Relaxed structures: CuMn2Se4

In CuMn2Se4, one Mn atom in 8 was replaced by Co or Pt. All runs used one cell of 28 atoms, in which the atoms and the lattice relaxed.

CuMn2Se4 (I41/amd), spin-polarized, relaxed in r2SCAN:
{"group": "I4_1/amd", "origin": 2, "cell": {"a": 7.392, "c": 10.459}, "sites": [["Cu", "4a", 0, 0.25, 0.875], ["Mn", "8d", 0, 0, 0.5], ["Se", "16h", 0, 0.0129, 0.2565]]}

CuMn2Se4 (I41/amd), spin-polarized, relaxed in PBEsol:
{"group": "I4_1/amd", "origin": 2, "cell": {"a": 7.135, "c": 10.098}, "sites": [["Cu", "4a", 0, 0.25, 0.875], ["Mn", "8d", 0, 0, 0.5], ["Se", "16h", 0, 0.017, 0.2587]]}

Co substituting for Mn in CuMn2Se4 (I41/amd), 1 in 8, spin-polarized, relaxed in r2SCAN:
{"group": "P2/m", "cell": {"a": 7.341, "b": 7.338, "c": 10.404, "beta": 90.07}, "sites": [["Co", "1d", 0.5, 0, 0], ["Cu", "2m", 0.2543, 0, 0.6281], ["Cu", "2n", 0.2525, 0.5, 0.8789], ["Mn", "1a", 0, 0, 0], ["Mn", "1f", 0, 0.5, 0.5], ["Mn", "1h", 0.5, 0.5, 0.5], ["Mn", "4o", 0.2513, 0.2489, 0.247], ["Se", "2m", 0.0126, 0, 0.242], ["Se", "2m", 0.4884, 0, 0.2321], ["Se", "2n", 0.0127, 0.5, 0.253], ["Se", "2n", 0.4869, 0.5, 0.2551], ["Se", "4o", 0.2513, 0.2609, 0.4924], ["Se", "4o", 0.2604, 0.2277, 0.005]]}

Co substituting for Mn in CuMn2Se4 (I41/amd), 1 in 8, spin-polarized, relaxed in PBEsol:
{"group": "P2/m", "cell": {"a": 7.153, "b": 7.082, "c": 10.064, "beta": 90.83}, "sites": [["Co", "1d", 0.5, 0, 0], ["Cu", "2m", 0.2563, 0, 0.6297], ["Cu", "2n", 0.2581, 0.5, 0.8787], ["Mn", "1a", 0, 0, 0], ["Mn", "1f", 0, 0.5, 0.5], ["Mn", "1h", 0.5, 0.5, 0.5], ["Mn", "4o", 0.2454, 0.2509, 0.251], ["Se", "2m", 0.0125, 0, 0.2417], ["Se", "2m", 0.477, 0, 0.2345], ["Se", "2n", 0.0111, 0.5, 0.2573], ["Se", "2n", 0.4798, 0.5, 0.2582], ["Se", "4o", 0.2504, 0.2661, 0.4927], ["Se", "4o", 0.256, 0.2268, 0.0098]]}

Pt substituting for Mn in CuMn2Se4 (I41/amd), 1 in 8, spin-polarized, relaxed in r2SCAN:
{"group": "P2/m", "cell": {"a": 7.42, "b": 7.369, "c": 10.469, "beta": 90.54}, "sites": [["Cu", "2m", 0.2498, 0, 0.6281], ["Cu", "2n", 0.2591, 0.5, 0.8738], ["Mn", "1a", 0, 0, 0], ["Mn", "1f", 0, 0.5, 0.5], ["Mn", "1h", 0.5, 0.5, 0.5], ["Mn", "4o", 0.2471, 0.2509, 0.2512], ["Pt", "1d", 0.5, 0, 0], ["Se", "2m", 0.0122, 0, 0.2428], ["Se", "2m", 0.4844, 0, 0.2412], ["Se", "2n", 0.0086, 0.5, 0.2549], ["Se", "2n", 0.483, 0.5, 0.2577], ["Se", "4o", 0.2508, 0.262, 0.4946], ["Se", "4o", 0.253, 0.2361, 0.007]]}

Pt substituting for Mn in CuMn2Se4 (I41/amd), 1 in 8, spin-polarized, relaxed in PBEsol:
{"group": "P2/m", "cell": {"a": 7.233, "b": 7.084, "c": 10.116, "beta": 91.34}, "sites": [["Cu", "2m", 0.2556, 0, 0.6306], ["Cu", "2n", 0.264, 0.5, 0.875], ["Mn", "1a", 0, 0, 0], ["Mn", "1f", 0, 0.5, 0.5], ["Mn", "1h", 0.5, 0.5, 0.5], ["Mn", "4o", 0.2396, 0.2537, 0.2552], ["Pt", "1d", 0.5, 0, 0], ["Se", "2m", 0.0098, 0, 0.2421], ["Se", "2m", 0.4674, 0, 0.2462], ["Se", "2n", 0.007, 0.5, 0.2593], ["Se", "2n", 0.4752, 0.5, 0.2592], ["Se", "4o", 0.2428, 0.235, 0.014], ["Se", "4o", 0.2498, 0.2675, 0.4946]]}
